Relaxed surfaces of Fe4As5Te3 (P1)

Miller indices refer to the conventional cell with roughly a = 6.2 Å, b = 6.1 Å, c = 6.2 Å, alpha = 90.0°, beta = 113.7°, gamma = 90.0°. A slab's termination, or an adsorbate's site, needn't be the most stable one. Unless it was free, the lattice is the bulk crystal's, which may come from another functional.

A (100) slab (20 As, 16 Fe and 12 Te atoms), relaxed in r2SCAN with the first 24 atoms held:
48
Lattice="8.6744 0 0 -0.1411 8.6657 0 0 0 23.7626" pbc="T T F"
As 3.338 2.142 9.937
As 7.605 6.475 9.937
As 6.422 0.975 9.955
As 2.014 5.307 9.955
Fe 5.546 3.075 10.288
Fe 1.139 7.408 10.288
Fe 1.181 3.166 10.419
Fe 5.448 7.499 10.419
As 7.627 4.154 10.963
As 3.219 8.486 10.963
Te 0.197 0.913 11.06
Te 4.463 5.245 11.06
Te 5.185 2.353 12.703
Te 0.777 6.686 12.703
Te 1.983 3.448 12.806
Te 6.25 7.781 12.806
Fe 4.127 0.116 13.329
Fe 8.394 4.449 13.329
Fe 8.534 0.212 13.503
Fe 4.127 4.545 13.503
As 7.614 2.307 13.844
As 3.206 6.64 13.844
As 2.013 1.01 13.913
As 6.28 5.342 13.913
Te 4.462 0.944 6.99
Te 3.272 4.251 6.968
Te 0.054 5.277 6.99
Te 7.539 8.583 6.968
Fe 2.282 1.995 7.856
Fe 6.62 1.992 7.938
Fe 2.212 6.325 7.938
Fe 6.549 6.328 7.856
As 0.136 2.912 8.245
As 5.671 4.077 8.167
As 4.403 7.245 8.245
As 1.263 8.41 8.167
As 5.171 0.276 15.676
As 3.949 3.52 15.707
As 0.763 4.609 15.676
As 8.215 7.853 15.707
Fe 7.432 1.302 15.917
Fe 3.024 5.635 15.917
Fe 3.024 1.294 16.012
Fe 7.291 5.627 16.012
As 0.878 2.273 16.449
As 5.145 6.606 16.449
Te 6.351 3.386 16.908
Te 1.943 7.719 16.908

A (001) slab (20 As, 16 Fe and 12 Te atoms), relaxed in r2SCAN with the first 24 atoms held:
48
Lattice="6.174 0 0 -0.0091 12.1619 0 0 0 23.8294" pbc="T T F"
Te 4.532 2.235 9.912
Te 4.527 8.316 9.912
As 1.408 0.886 9.981
As 1.403 6.967 9.981
Fe 5.484 6.031 10.296
Fe 5.48 12.112 10.296
Fe 2.216 2.997 10.602
Fe 2.211 9.078 10.602
As 0.101 3.953 10.999
As 0.097 10.034 10.999
Te 3.171 5.294 11.12
Te 3.167 11.375 11.12
Te 5.752 0.77 12.709
Te 5.748 6.851 12.709
As 2.752 2.214 12.845
As 2.748 8.294 12.845
Fe 0.493 3.107 13.176
Fe 0.488 9.188 13.176
Fe 3.466 0 13.523
Fe 3.461 6.081 13.523
As 1.364 5.181 13.809
As 1.36 11.262 13.809
As 4.385 3.853 13.888
As 4.381 9.934 13.888
Te 3.054 0.733 6.858
Te 3.049 6.814 6.858
As 0.02 2.18 7.177
As 0.015 8.261 7.177
Fe 3.945 3.06 7.667
Fe 3.94 9.141 7.667
Fe 0.831 0.023 7.906
Fe 0.826 6.104 7.906
As 4.869 5.256 8.092
As 4.864 11.337 8.092
As 1.665 3.749 8.171
As 1.661 9.83 8.171
Te 1.032 2.212 15.678
Te 1.027 8.293 15.678
As 4.024 0.81 15.76
As 4.019 6.891 15.76
Fe 1.915 5.955 15.87
Fe 1.911 12.036 15.87
Fe 4.865 3.048 16.029
Fe 4.861 9.129 16.029
As 2.831 3.961 16.519
As 2.826 10.042 16.519
Te 5.866 5.272 16.865
Te 5.861 11.353 16.865

A (01-1) slab (20 As, 16 Fe and 12 Te atoms, net moment 2 μB), relaxed in r2SCAN with the first 22 atoms held:
48
Lattice="6.174 0 0 2.6554 8.2501 0 0 0 30.8267" pbc="T T F"
As 2.761 7.842 12.06
Te 7.192 5.842 12.421
Fe 4.876 6.869 12.414
Fe 3.466 2.867 12.481
As 1.369 2.397 13.3
As 4.068 4.894 13.384
Fe 0.497 0.441 14.236
Fe 1.975 4.418 14.249
As 4.39 1.472 14.255
As 5.412 7.809 14.596
Te 5.836 4.433 15.354
Te 2.238 6.654 15.472
As 2.766 3.363 16.172
Te 1.022 1.362 16.533
Fe 4.88 2.39 16.526
Fe 6.126 6.637 16.593
As 4.029 6.167 17.412
As 4.072 0.415 17.496
Fe 3.157 4.211 18.348
As 7.05 5.243 18.368
Fe 4.635 8.188 18.361
As 5.417 3.33 18.709
Te 3.496 5.172 6.897
As 6.246 4.029 7.948
Te 4.577 1.959 8.043
Fe 2.321 3.297 8.348
Fe 3.468 7.174 8.434
As 1.434 1.126 9.114
As 7.609 6.79 9.273
Fe 5.479 0.611 10.058
Fe 6.676 4.905 10.123
As 4.46 5.861 10.215
As 2.776 4.047 10.569
Te 3.159 0.67 11.143
Te 5.756 2.839 11.323
Te 8.492 8.228 19.486
Te 2.275 2.162 19.673
As 5.415 7.077 20.213
Te 3.631 5.148 20.639
Fe 7.524 6.149 20.616
Fe 6.144 2.185 20.814
As 6.672 4.286 21.548
As 4.005 1.677 21.75
As 0.884 0.682 22.417
Fe 4.716 3.792 22.531
Fe 5.703 7.807 22.468
As 8.036 7.184 22.788
Te 4.481 5.921 23.928
